Relaxed structures: Pm-3m MgPd(100) on P213 RhSi(100)

9 cells of MgPd(100) on 4 of RhSi(100), with [001] along [010]; the film is strained by −0.8% and −0.8% in the plane and +1.4% along its normal. The learned potential PET-MAD placed the film on the substrate, for up to three pairs of terminations. DFT then relaxed up to 6 Å on each side of the interface, with the rest of the substrate held and the rest of the film rigid, and the same atoms of each slab alone.

The interface (36 Mg, 36 Pd, 40 Rh and 40 Si atoms), relaxed in r2SCAN+rVV10:
152
Lattice="9.3552 0 0 0 9.3552 0 0 0 35.84" pbc="T T F"
Si 4.167 1.924 6.538
Si 8.845 1.924 6.538
Si 4.167 6.602 6.538
Si 8.845 6.602 6.538
Rh 1.879 2.722 6.556
Rh 6.556 2.722 6.556
Rh 1.879 7.4 6.556
Rh 6.556 7.4 6.556
Si 1.928 0.41 7.203
Si 6.606 0.41 7.203
Si 1.928 5.088 7.203
Si 6.606 5.088 7.203
Rh 4.241 4.27 7.337
Rh 8.919 4.27 7.337
Rh 4.241 8.947 7.337
Rh 8.919 8.947 7.337
Rh 0.424 1.891 8.807
Rh 5.102 1.891 8.807
Si 2.773 2.77 8.753
Si 7.451 2.77 8.753
Rh 0.424 6.569 8.807
Rh 5.102 6.569 8.807
Si 2.773 7.448 8.753
Si 7.451 7.448 8.753
Rh 2.772 0.45 9.645
Rh 7.449 0.45 9.645
Si 0.431 4.249 9.611
Si 5.109 4.249 9.611
Rh 2.772 5.128 9.645
Rh 7.449 5.128 9.645
Si 0.431 8.927 9.611
Si 5.109 8.927 9.611
Si 4.239 1.909 11.093
Si 8.916 1.909 11.093
Rh 1.894 2.797 11.079
Rh 6.571 2.797 11.079
Si 4.239 6.587 11.093
Si 8.916 6.587 11.093
Rh 1.894 7.474 11.079
Rh 6.571 7.474 11.079
Si 6.575 0.434 11.93
Si 6.574 5.096 11.922
Si 1.917 0.437 11.963
Rh 4.2 4.207 11.978
Rh 8.919 4.206 11.964
Si 1.92 5.097 11.961
Rh 4.21 8.909 11.969
Rh 8.928 8.908 11.965
Si 7.472 7.422 13.342
Rh 0.485 1.883 13.421
Rh 5.12 1.876 13.391
Si 7.438 2.776 13.421
Rh 0.472 6.525 13.382
Rh 5.095 6.515 13.351
Si 2.768 2.777 13.517
Si 2.776 7.432 13.451
Rh 7.477 0.491 14.227
Rh 7.447 5.118 14.216
Si 0.463 4.229 14.313
Si 5.118 4.228 14.297
Si 0.423 8.929 14.306
Si 5.074 8.933 14.261
Rh 2.805 0.479 14.36
Rh 2.784 5.12 14.374
Rh 6.533 7.452 15.527
Rh 6.552 2.736 15.722
Si 8.907 6.586 15.748
Rh 1.845 7.472 15.688
Si 8.915 1.921 15.832
Rh 1.881 2.771 15.829
Si 4.26 6.59 15.834
Si 4.269 1.921 15.958
Si 6.533 0.32 16.422
Rh 8.83 4.28 16.475
Si 6.565 5.223 16.492
Rh 8.773 8.873 16.525
Si 1.819 0.328 16.645
Rh 4.376 4.312 16.587
Rh 4.304 8.889 16.606
Si 1.807 5.134 16.757
Pd 0.238 6.806 18.12
Pd 3.212 6.81 18.102
Pd 0.246 1.51 18.181
Pd 3.248 1.45 18.229
Pd 6.417 7.144 18.242
Pd 6.368 1.288 18.464
Pd 6.534 4.069 18.515
Pd 2.922 4.103 18.729
Pd 0.197 4.141 18.911
Mg 1.717 8.801 19.527
Mg 4.746 8.821 19.578
Mg 8.059 8.838 19.555
Mg 4.828 5.665 19.86
Mg 7.921 5.778 19.996
Mg 7.98 2.541 20.141
Mg 4.784 2.646 20.054
Mg 1.685 2.471 20.217
Mg 1.707 5.817 20.157
Pd 6.351 7.36 21.402
Pd 0.147 0.888 21.547
Pd 3.294 0.907 21.505
Pd 6.36 0.93 21.456
Pd 0.132 7.376 21.497
Pd 3.318 7.361 21.465
Pd 3.263 4.163 21.643
Pd 6.383 4.164 21.59
Pd 0.15 4.164 21.714
Mg 4.836 2.546 23.137
Mg 4.838 5.751 23.117
Mg 7.925 5.763 23.133
Mg 1.729 8.804 23.144
Mg 7.912 8.811 23.139
Mg 1.719 2.541 23.186
Mg 7.928 2.538 23.158
Mg 1.719 5.759 23.174
Mg 4.843 8.814 23.152
Pd 0.15 1.025 24.788
Pd 3.269 1.025 24.788
Pd 6.387 1.025 24.788
Pd 0.15 4.143 24.788
Pd 3.269 4.143 24.788
Pd 6.387 4.143 24.788
Pd 0.15 7.261 24.788
Pd 3.269 7.261 24.788
Pd 6.387 7.261 24.788
Mg 1.71 2.584 26.359
Mg 4.828 2.584 26.359
Mg 7.946 2.584 26.359
Mg 1.71 5.703 26.359
Mg 4.828 5.703 26.359
Mg 7.946 5.703 26.359
Mg 1.71 8.821 26.359
Mg 4.828 8.821 26.359
Mg 7.946 8.821 26.359
Pd 0.15 1.026 27.987
Pd 3.268 1.026 27.987
Pd 6.387 1.026 27.987
Pd 0.15 4.144 27.987
Pd 3.268 4.144 27.987
Pd 6.387 4.144 27.987
Pd 0.15 7.263 27.987
Pd 3.268 7.263 27.987
Pd 6.387 7.263 27.987
Mg 1.706 2.587 29.47
Mg 4.824 2.587 29.47
Mg 7.943 2.587 29.47
Mg 1.706 5.705 29.47
Mg 4.824 5.705 29.47
Mg 7.943 5.705 29.47
Mg 1.706 8.823 29.47
Mg 4.824 8.823 29.47
Mg 7.943 8.823 29.47

The strained slab of Pm-3m MgPd(100) alone (36 Mg and 36 Pd atoms), relaxed in r2SCAN+rVV10:
72
Lattice="9.3552 0 0 0 9.3552 0 0 0 24" pbc="T T F"
Pd 0.174 0.999 6.446
Pd 3.296 1 6.445
Pd 6.413 1.002 6.446
Pd 0.174 4.123 6.446
Pd 3.295 4.123 6.444
Pd 6.413 4.121 6.446
Pd 0.175 7.236 6.446
Pd 3.295 7.236 6.445
Pd 6.412 7.236 6.445
Mg 1.735 2.561 7.874
Mg 4.853 2.561 7.877
Mg 7.972 2.561 7.878
Mg 1.735 5.679 7.878
Mg 4.854 5.678 7.88
Mg 7.971 5.679 7.88
Mg 1.735 8.796 7.877
Mg 4.854 8.796 7.878
Mg 7.971 8.796 7.878
Pd 0.176 1.001 9.518
Pd 3.294 1.001 9.518
Pd 6.412 1.002 9.519
Pd 0.176 4.119 9.52
Pd 3.294 4.119 9.52
Pd 6.412 4.119 9.521
Pd 0.176 7.238 9.52
Pd 3.294 7.238 9.521
Pd 6.412 7.238 9.521
Mg 1.735 2.56 11.108
Mg 4.853 2.56 11.108
Mg 7.972 2.56 11.108
Mg 1.735 5.679 11.109
Mg 4.853 5.678 11.109
Mg 7.972 5.678 11.108
Mg 1.735 8.798 11.108
Mg 4.853 8.798 11.108
Mg 7.972 8.798 11.108
Pd 0.176 1.001 12.742
Pd 3.294 1.001 12.742
Pd 6.412 1.001 12.742
Pd 0.176 4.119 12.742
Pd 3.294 4.119 12.742
Pd 6.412 4.119 12.742
Pd 0.176 7.238 12.742
Pd 3.294 7.238 12.742
Pd 6.412 7.238 12.742
Mg 1.735 2.561 14.313
Mg 4.853 2.561 14.313
Mg 7.972 2.561 14.313
Mg 1.735 5.679 14.313
Mg 4.853 5.679 14.313
Mg 7.972 5.679 14.313
Mg 1.735 8.797 14.313
Mg 4.853 8.797 14.313
Mg 7.972 8.797 14.313
Pd 0.175 1.002 15.941
Pd 3.294 1.002 15.941
Pd 6.412 1.002 15.941
Pd 0.175 4.12 15.941
Pd 3.294 4.12 15.941
Pd 6.412 4.12 15.941
Pd 0.175 7.239 15.941
Pd 3.294 7.239 15.941
Pd 6.412 7.239 15.941
Mg 1.731 2.563 17.424
Mg 4.85 2.563 17.424
Mg 7.968 2.563 17.424
Mg 1.731 5.681 17.424
Mg 4.85 5.681 17.424
Mg 7.968 5.681 17.424
Mg 1.731 8.799 17.424
Mg 4.85 8.799 17.424
Mg 7.968 8.799 17.424

The interface (36 Mg, 36 Pd, 40 Rh and 40 Si atoms), relaxed in r2SCAN+rVV10:
152
Lattice="9.3552 0 0 0 9.3552 0 0 0 38.4" pbc="T T F"
Si 4.167 1.924 7.665
Si 8.845 1.924 7.665
Rh 1.879 2.722 7.683
Rh 6.556 2.722 7.683
Si 4.167 6.602 7.665
Si 8.845 6.602 7.665
Rh 1.879 7.4 7.683
Rh 6.556 7.4 7.683
Si 1.928 0.41 8.33
Si 6.606 0.41 8.33
Si 1.928 5.088 8.33
Si 6.606 5.088 8.33
Rh 4.241 4.27 8.464
Rh 8.919 4.27 8.464
Rh 4.241 8.947 8.464
Rh 8.919 8.947 8.464
Rh 0.424 1.891 9.934
Rh 5.102 1.891 9.934
Si 2.773 2.77 9.88
Si 7.451 2.77 9.88
Rh 0.424 6.569 9.934
Rh 5.102 6.569 9.934
Si 2.773 7.448 9.88
Si 7.451 7.448 9.88
Si 0.431 4.249 10.738
Si 5.109 4.249 10.738
Si 0.431 8.927 10.738
Si 5.109 8.927 10.738
Rh 2.772 0.45 10.772
Rh 7.449 0.45 10.772
Rh 2.772 5.128 10.772
Rh 7.449 5.128 10.772
Si 4.239 1.909 12.22
Si 8.916 1.909 12.22
Rh 1.894 2.797 12.206
Rh 6.571 2.797 12.206
Si 4.239 6.587 12.22
Si 8.916 6.587 12.22
Rh 1.894 7.474 12.206
Rh 6.571 7.474 12.206
Si 6.565 5.105 13.04
Si 1.906 0.435 13.079
Si 6.571 0.435 13.055
Rh 4.213 4.222 13.081
Rh 8.92 4.22 13.081
Si 1.903 5.104 13.069
Rh 4.209 8.906 13.088
Rh 8.919 8.905 13.087
Rh 0.47 1.873 14.535
Rh 5.105 1.87 14.508
Si 7.46 2.772 14.539
Rh 0.462 6.558 14.524
Rh 5.099 6.551 14.501
Si 7.461 7.458 14.513
Si 2.766 2.771 14.614
Si 2.762 7.457 14.59
Rh 7.46 5.138 15.328
Rh 7.487 0.48 15.366
Si 0.437 4.229 15.417
Si 5.083 4.228 15.368
Rh 2.775 5.127 15.431
Si 0.431 8.923 15.438
Si 5.079 8.931 15.385
Rh 2.802 0.455 15.473
Rh 6.504 2.813 16.8
Rh 6.519 7.5 16.756
Rh 1.84 2.795 16.919
Si 4.239 6.624 16.935
Si 8.89 6.612 16.885
Rh 1.849 7.456 16.906
Si 4.224 1.932 17.118
Si 8.899 1.929 17.066
Si 6.497 0.473 17.514
Si 6.499 5.183 17.507
Si 1.81 0.41 17.696
Rh 4.251 4.34 17.72
Rh 8.794 4.322 17.67
Si 1.81 5.109 17.726
Rh 8.789 8.911 17.728
Rh 4.261 8.927 17.803
Mg 0.212 6.842 19.606
Mg 3.276 6.848 19.604
Mg 6.404 7.006 19.586
Mg 6.411 3.636 19.696
Mg 0.185 0.634 19.992
Mg 3.307 0.641 20.024
Mg 0.244 3.678 19.989
Mg 3.244 3.66 19.971
Mg 6.391 0.606 20.085
Pd 4.877 5.329 21.321
Pd 7.952 5.336 21.308
Pd 1.749 5.373 21.432
Pd 4.821 8.306 21.411
Pd 8.011 8.315 21.399
Pd 7.961 2.196 21.544
Pd 1.742 8.315 21.506
Pd 1.737 2.158 21.598
Pd 4.877 2.206 21.565
Mg 6.423 3.796 23.043
Mg 6.42 6.829 23.014
Mg 0.166 0.571 23.103
Mg 3.319 0.573 23.108
Mg 6.419 0.554 23.089
Mg 0.177 3.781 23.082
Mg 3.306 3.777 23.088
Mg 0.154 6.812 23.061
Mg 3.331 6.814 23.073
Pd 1.741 2.169 24.696
Pd 4.876 2.178 24.686
Pd 7.969 2.178 24.679
Pd 1.742 5.298 24.705
Pd 4.877 5.29 24.702
Pd 7.968 5.292 24.702
Pd 1.741 8.379 24.696
Pd 4.869 8.379 24.698
Pd 7.975 8.377 24.694
Mg 0.184 0.605 26.307
Mg 3.303 0.605 26.307
Mg 6.421 0.605 26.307
Mg 0.184 3.723 26.307
Mg 3.303 3.723 26.307
Mg 6.421 3.723 26.307
Mg 0.184 6.841 26.307
Mg 3.303 6.841 26.307
Mg 6.421 6.841 26.307
Pd 1.746 2.164 27.858
Pd 4.864 2.164 27.858
Pd 7.982 2.164 27.858
Pd 1.746 5.283 27.858
Pd 4.864 5.283 27.858
Pd 7.982 5.283 27.858
Pd 1.746 8.401 27.858
Pd 4.864 8.401 27.858
Pd 7.982 8.401 27.858
Mg 0.185 0.604 29.481
Mg 3.303 0.604 29.481
Mg 6.421 0.604 29.481
Mg 0.185 3.722 29.481
Mg 3.303 3.722 29.481
Mg 6.421 3.722 29.481
Mg 0.185 6.841 29.481
Mg 3.303 6.841 29.481
Mg 6.421 6.841 29.481
Pd 1.744 2.163 30.901
Pd 4.862 2.163 30.901
Pd 7.98 2.163 30.901
Pd 1.744 5.282 30.901
Pd 4.862 5.282 30.901
Pd 7.98 5.282 30.901
Pd 1.744 8.4 30.901
Pd 4.862 8.4 30.901
Pd 7.98 8.4 30.901

The strained slab of Pm-3m MgPd(100) alone (36 Mg and 36 Pd atoms), relaxed in r2SCAN+rVV10:
72
Lattice="9.3552 0 0 0 9.3552 0 0 0 24" pbc="T T F"
Mg 0.196 0.608 6.396
Mg 3.315 0.608 6.396
Mg 6.433 0.608 6.396
Mg 0.197 3.726 6.396
Mg 3.315 3.726 6.397
Mg 6.433 3.726 6.396
Mg 0.197 6.844 6.396
Mg 3.315 6.844 6.396
Mg 6.433 6.845 6.396
Pd 1.756 2.167 7.916
Pd 4.874 2.167 7.916
Pd 7.993 2.167 7.916
Pd 1.756 5.285 7.916
Pd 4.874 5.285 7.917
Pd 7.992 5.285 7.916
Pd 1.756 8.403 7.916
Pd 4.874 8.403 7.916
Pd 7.993 8.403 7.916
Mg 0.196 0.607 9.591
Mg 3.315 0.607 9.591
Mg 6.433 0.607 9.591
Mg 0.196 3.726 9.591
Mg 3.315 3.726 9.591
Mg 6.433 3.726 9.591
Mg 0.196 6.844 9.591
Mg 3.315 6.844 9.591
Mg 6.433 6.844 9.591
Pd 1.756 2.166 11.206
Pd 4.874 2.166 11.206
Pd 7.992 2.166 11.206
Pd 1.756 5.285 11.206
Pd 4.874 5.285 11.206
Pd 7.992 5.285 11.206
Pd 1.756 8.403 11.206
Pd 4.874 8.403 11.206
Pd 7.992 8.403 11.206
Mg 0.196 0.607 12.834
Mg 3.315 0.607 12.834
Mg 6.433 0.607 12.834
Mg 0.196 3.725 12.834
Mg 3.315 3.725 12.834
Mg 6.433 3.725 12.834
Mg 0.196 6.844 12.834
Mg 3.315 6.844 12.834
Mg 6.433 6.844 12.834
Pd 1.758 2.167 14.385
Pd 4.876 2.167 14.385
Pd 7.994 2.167 14.385
Pd 1.758 5.285 14.385
Pd 4.876 5.285 14.385
Pd 7.994 5.285 14.385
Pd 1.758 8.403 14.385
Pd 4.876 8.403 14.385
Pd 7.994 8.403 14.385
Mg 0.197 0.606 16.008
Mg 3.315 0.606 16.008
Mg 6.433 0.606 16.008
Mg 0.197 3.725 16.008
Mg 3.315 3.725 16.008
Mg 6.433 3.725 16.008
Mg 0.197 6.843 16.008
Mg 3.315 6.843 16.008
Mg 6.433 6.843 16.008
Pd 1.755 2.165 17.428
Pd 4.874 2.165 17.428
Pd 7.992 2.165 17.428
Pd 1.755 5.284 17.428
Pd 4.874 5.284 17.428
Pd 7.992 5.284 17.428
Pd 1.755 8.402 17.428
Pd 4.874 8.402 17.428
Pd 7.992 8.402 17.428
